Relaxed surfaces of Ba2TeO5 (Pnma)

Miller indices refer to the conventional cell with roughly a = 7.5 Å, b = 5.8 Å, c = 11.4 Å. A slab's termination, or an adsorbate's site, needn't be the most stable one. Unless it was free, the lattice is the bulk crystal's, which may come from another functional.

A (001) slab (8 Ba, 20 O and 4 Te atoms), relaxed in r2SCAN+rVV10:
32
Lattice="5.743 0 0 0 7.3777 0 0 0 26.6407" pbc="T T F"
Ba 4.307 4.056 8.092
O 1.436 3.701 8.21
O 0.056 6.021 9.042
O 2.815 6.021 9.042
O 4.307 1.718 9.428
Ba 1.436 1.102 9.5
Te 1.436 4.91 9.682
O 2.888 3.742 10.494
O 5.727 3.742 10.494
Te 4.307 2.402 11.195
O 1.436 5.795 11.406
Ba 4.307 6.18 11.352
O 2.889 1.292 11.765
O 5.726 1.292 11.765
O 4.307 3.48 12.729
Ba 1.436 3.571 12.985
Ba 1.436 7.26 13.655
O 4.307 7.169 13.911
O 2.889 4.981 14.876
O 5.726 4.981 14.876
O 1.436 2.106 15.235
Ba 4.307 2.491 15.289
Te 4.307 6.091 15.446
O 2.888 0.053 16.147
O 5.727 0.053 16.147
Te 1.436 1.221 16.959
Ba 1.436 4.791 17.14
O 4.307 5.407 17.212
O 0.056 2.332 17.599
O 2.815 2.332 17.599
O 1.436 0.012 18.43
Ba 4.307 0.367 18.549
